Relaxed surfaces of TiGa2Zn (P4/mmm)

Miller indices refer to the conventional cell with roughly a = 3.9 Å, c = 7.9 Å. A slab's termination, or an adsorbate's site, needn't be the most stable one. Unless it was free, the lattice is the bulk crystal's, which may come from another functional.

A (112) slab (20 Ga, 10 Ti and 10 Zn atoms), relaxed in r2SCAN:
40
Lattice="5.4938 0 0 0 9.6156 0 0 0 23.8568" pbc="T T F"
Ga 1.377 2.455 7.125
Ga 4.117 2.455 7.125
Ga 0 9.612 7.15
Ga 2.747 4.927 7.258
Zn 1.36 7.229 7.297
Zn 4.134 7.229 7.297
Ti 0 4.763 7.536
Ti 2.747 0.128 7.586
Ga 1.338 0.9 9.621
Ga 4.156 0.9 9.621
Ga 2.747 7.981 9.563
Ti 2.747 3.202 9.678
Ga 0 3.323 9.702
Zn 1.402 5.673 9.655
Zn 4.092 5.673 9.655
Ti 0 8.131 9.772
Ti 0 1.647 11.872
Zn 1.373 4.123 11.928
Zn 4.12 4.123 11.928
Ga 0 6.445 11.876
Ga 1.373 8.93 11.928
Ga 4.12 8.93 11.928
Ga 2.747 1.8 11.981
Ti 2.747 6.598 11.985
Ti 2.747 0.114 14.085
Zn 1.345 2.572 14.202
Zn 4.149 2.572 14.202
Ga 2.747 4.922 14.155
Ti 0 5.043 14.178
Ga 1.409 7.345 14.236
Ga 4.085 7.345 14.236
Ga 0 0.264 14.294
Ti 2.747 3.482 16.321
Ti 0 8.117 16.271
Zn 1.387 1.016 16.56
Zn 4.107 1.016 16.56
Ga 0 3.318 16.599
Ga 1.37 5.79 16.732
Ga 4.123 5.79 16.732
Ga 2.747 8.249 16.706

A (113) slab (48 Ga, 24 Ti and 24 Zn atoms), relaxed in r2SCAN:
96
Lattice="5.4938 0 0 0 22.8199 0 0 0 26.0993" pbc="T T F"
Zn 1.334 22.025 7.455
Zn 4.16 22.025 7.455
Ga 2.747 1.482 7.577
Ga 0 12.861 7.71
Ti 0 1.468 8.036
Ga 1.37 3.829 8.03
Ga 4.124 3.829 8.03
Ti 2.747 12.896 8.053
Ga 1.371 15.219 8.061
Ga 4.123 15.219 8.061
Ga 0 6.171 8.625
Ga 2.747 17.548 8.642
Ti 2.747 5.972 8.886
Ti 0 17.404 8.871
Zn 1.336 19.794 8.986
Zn 4.158 19.794 8.986
Zn 1.384 8.368 9.124
Zn 4.11 8.368 9.124
Ga 2.747 10.594 9.386
Ga 0 22.113 9.727
Ti 0 10.864 9.767
Ti 2.747 22.246 9.838
Ga 1.408 1.78 10.19
Ga 4.086 1.78 10.19
Ga 1.347 13.185 10.191
Ga 4.147 13.185 10.191
Ti 0 4.02 10.659
Ga 2.747 4.137 10.729
Ti 2.747 15.431 10.684
Ga 0 15.54 10.73
Zn 1.341 6.443 11.135
Zn 4.153 6.443 11.135
Zn 1.401 17.842 11.124
Zn 4.093 17.842 11.124
Ga 2.747 20.098 11.43
Ga 0 8.745 11.482
Ti 2.747 8.834 11.719
Ti 0 20.245 11.671
Ga 1.385 11.144 12.052
Ga 4.108 11.144 12.052
Ga 1.38 22.569 12.124
Ga 4.114 22.569 12.124
Ti 2.747 2.059 12.533
Ti 0 13.443 12.528
Ga 0 2.188 12.661
Ga 2.747 13.59 12.659
Zn 1.369 4.47 13.05
Zn 4.125 4.47 13.05
Zn 1.369 15.872 13.05
Zn 4.125 15.872 13.05
Ga 2.747 6.752 13.441
Ga 0 18.154 13.438
Ti 0 6.899 13.571
Ti 2.747 18.284 13.566
Ga 1.385 9.198 14.047
Ga 4.108 9.198 14.047
Ga 1.38 20.593 13.975
Ga 4.114 20.593 13.975
Ti 0 0.097 14.428
Ti 2.747 11.508 14.38
Ga 0 11.598 14.617
Ga 2.747 0.244 14.67
Zn 1.401 2.5 14.976
Zn 4.093 2.5 14.976
Zn 1.341 13.899 14.964
Zn 4.153 13.899 14.964
Ga 0 4.802 15.369
Ti 2.747 4.912 15.415
Ga 2.747 16.206 15.37
Ti 0 16.323 15.44
Ga 1.347 7.157 15.908
Ga 4.147 7.157 15.908
Ga 1.408 18.563 15.909
Ga 4.086 18.563 15.909
Ti 0 9.479 16.333
Ti 2.747 20.916 16.261
Ga 0 21.05 16.372
Ga 2.747 9.749 16.713
Zn 1.384 11.975 16.975
Zn 4.11 11.975 16.975
Zn 1.336 0.548 17.113
Zn 4.158 0.548 17.113
Ti 0 2.939 17.228
Ti 2.747 14.37 17.213
Ga 2.747 2.795 17.457
Ga 0 14.171 17.474
Ga 1.371 5.123 18.039
Ga 4.123 5.123 18.039
Ti 2.747 7.446 18.046
Ga 1.37 16.513 18.069
Ga 4.124 16.513 18.069
Ti 0 18.874 18.063
Ga 0 7.481 18.389
Ga 2.747 18.861 18.523
Zn 1.334 21.137 18.644
Zn 4.16 21.137 18.644

A (111) slab (32 Ga, 16 Ti and 16 Zn atoms), relaxed in r2SCAN:
64
Lattice="5.4938 0 0 0 16.712 0 0 0 25.0769" pbc="T T F"
Zn 1.463 16.057 7.519
Zn 4.031 16.057 7.519
Ga 2.747 5.524 7.877
Ga 0 13.917 7.898
Ti 0 5.428 8.104
Ti 2.747 13.85 8.223
Ga 1.394 3.179 8.402
Ga 4.1 3.179 8.402
Ga 1.362 11.545 8.383
Ga 4.132 11.545 8.383
Ga 0 0.889 9.012
Ga 2.747 9.261 9.041
Ti 2.747 0.973 9.372
Ti 0 9.424 9.402
Zn 1.403 7.035 9.754
Zn 4.09 7.035 9.754
Zn 1.325 15.317 10.058
Zn 4.169 15.317 10.058
Ti 2.747 4.606 10.611
Ga 0 4.749 10.6
Ti 0 12.974 10.667
Ga 2.747 13.074 10.687
Ga 1.36 2.371 11.171
Ga 4.134 2.371 11.171
Ga 1.397 10.749 11.202
Ga 4.097 10.749 11.202
Ga 0 8.304 11.809
Ti 2.747 8.503 11.886
Ga 2.747 16.696 11.891
Ti 0 0.149 11.956
Zn 1.386 6.116 12.45
Zn 4.108 6.116 12.45
Zn 1.386 14.437 12.627
Zn 4.108 14.437 12.627
Ti 0 3.692 13.121
Ga 2.747 3.857 13.185
Ti 2.747 12.05 13.191
Ga 0 12.249 13.268
Ga 1.36 1.47 13.906
Ga 4.134 1.47 13.906
Ga 1.397 9.804 13.875
Ga 4.097 9.804 13.875
Ga 2.747 7.479 14.39
Ti 0 7.579 14.41
Ga 0 15.804 14.477
Ti 2.747 15.947 14.466
Zn 1.325 5.236 15.019
Zn 4.169 5.236 15.019
Zn 1.403 13.518 15.323
Zn 4.09 13.518 15.323
Ti 2.747 2.868 15.705
Ti 0 11.13 15.674
Ga 2.747 11.292 16.036
Ga 0 2.952 16.065
Ga 1.394 0.662 16.675
Ga 4.1 0.662 16.675
Ga 1.362 9.008 16.694
Ga 4.132 9.008 16.694
Ti 2.747 6.704 16.854
Ti 0 15.125 16.973
Ga 0 6.637 17.179
Ga 2.747 15.029 17.2
Zn 1.463 4.497 17.558
Zn 4.031 4.497 17.558

A (001) slab (8 Ga, 4 Ti and 4 Zn atoms), relaxed in r2SCAN with the first 8 atoms held:
16
Lattice="3.8847 0 0 0 3.8847 0 0 0 28.632" pbc="T T F"
Ga 1.942 0 11.296
Ga 0 1.942 11.296
Ti 0 0 13.195
Ga 1.942 1.942 13.39
Zn 1.942 0 15.242
Zn 0 1.942 15.242
Ga 1.942 1.942 17.093
Ti 0 0 17.288
Zn 1.942 0 7.312
Zn 0 1.942 7.312
Ga 1.942 1.942 9.083
Ti 0 0 9.45
Ga 1.942 0 19.211
Ga 0 1.942 19.211
Ti 0 0 21.024
Ga 1.942 1.942 21.414
